Relaxed structures from a DFT study of gaseous AlH3(py); name: trihydrido(pyridine)aluminium

They can include metastable forms and fragments. An ion may have rearranged or come apart. Learned potentials proposed many of the starting structures.

The neutral form of AlH3(py) (1 Al, 5 C, 8 H and 1 N atoms, singlet), relaxed in ωB97X-D3(BJ):
15
pbc="F F F"
Al -0.505 0.092 -2.542
H -0.569 -1.474 -2.883
H -1.905 0.878 -2.524
H 0.798 0.87 -3.066
C -1.105 0.161 0.347
C -0.876 0.085 1.716
C 0.431 -0.104 2.166
C 1.461 -0.211 1.231
C 1.145 -0.125 -0.119
N -0.112 0.054 -0.544
H -2.103 0.314 -0.071
H -1.711 0.176 2.414
H 0.645 -0.166 3.237
H 2.498 -0.358 1.54
H 1.906 -0.194 -0.901

The cation of AlH3(py) (1 Al, 5 C, 8 H and 1 N atoms, charge +1, doublet), relaxed in ωB97X-D3(BJ):
15
pbc="F F F"
Al -0.668 0 -2.365
H 0.397 -1.041 -3.136
H -2.17 0.286 -2.652
H 0.699 0.455 -3.223
C -1.165 0.257 0.411
C -0.883 0.277 1.768
C 0.428 0.038 2.186
C 1.418 -0.213 1.233
C 1.068 -0.219 -0.107
N -0.203 0.013 -0.507
H -2.172 0.437 0.027
H -1.683 0.477 2.483
H 0.677 0.048 3.251
H 2.454 -0.404 1.523
H 1.803 -0.41 -0.893

The anion of AlH3(py) (1 Al, 5 C, 8 H and 1 N atoms, charge -1, doublet), relaxed in ωB97X-D3(BJ):
15
pbc="F F F"
Al -0.487 0.074 -2.464
H -0.701 -1.465 -2.967
H -1.856 0.945 -2.635
H 0.818 0.746 -3.175
C -1.119 0.148 0.372
C -0.888 0.064 1.72
C 0.437 -0.112 2.226
C 1.472 -0.182 1.243
C 1.178 -0.09 -0.092
N -0.112 0.074 -0.582
H -2.126 0.288 -0.029
H -1.743 0.137 2.401
H 0.646 -0.184 3.296
H 2.519 -0.307 1.54
H 1.961 -0.134 -0.855

The neutral form of AlH2(py) (1 Al, 5 C, 7 H and 1 N atoms, doublet), relaxed in ωB97X-D3(BJ):
14
pbc="F F F"
Al 1.412 0.857 -2.019
H 0.62 1.179 -3.345
H 2.966 0.999 -1.781
C -0.961 0.095 -0.706
C -1.712 -0.351 0.344
C -1.111 -0.674 1.589
C 0.295 -0.508 1.681
C 1.023 -0.059 0.616
N 0.434 0.263 -0.621
H -1.404 0.348 -1.672
H -2.791 -0.456 0.203
H -1.701 -1.032 2.433
H 0.824 -0.738 2.611
H 2.106 0.076 0.667

The cation of AlH2(py) (1 Al, 5 C, 7 H and 1 N atoms, charge +1, singlet), relaxed in ωB97X-D3(BJ):
14
pbc="F F F"
Al 1.451 0.875 -2.067
H 0.539 1.149 -3.302
H 2.96 0.962 -1.68
C -0.929 0.094 -0.712
C -1.711 -0.356 0.34
C -1.092 -0.658 1.556
C 0.29 -0.499 1.684
C 1.012 -0.046 0.593
N 0.41 0.245 -0.584
H -1.357 0.346 -1.685
H -2.788 -0.468 0.205
H -1.686 -1.016 2.402
H 0.806 -0.726 2.619
H 2.095 0.097 0.633

The anion of AlH2(py) (1 Al, 5 C, 7 H and 1 N atoms, charge -1, singlet), relaxed in ωB97X-D3(BJ):
14
pbc="F F F"
Al 1.427 1.276 -1.935
H 0.689 0.914 -3.341
H 2.953 0.722 -1.797
C -0.943 0.162 -0.691
C -1.711 -0.356 0.318
C -1.131 -0.721 1.569
C 0.279 -0.529 1.673
C 0.998 -0.006 0.63
N 0.427 0.375 -0.58
H -1.376 0.442 -1.656
H -2.784 -0.488 0.138
H -1.724 -1.135 2.387
H 0.816 -0.801 2.588
H 2.079 0.143 0.696
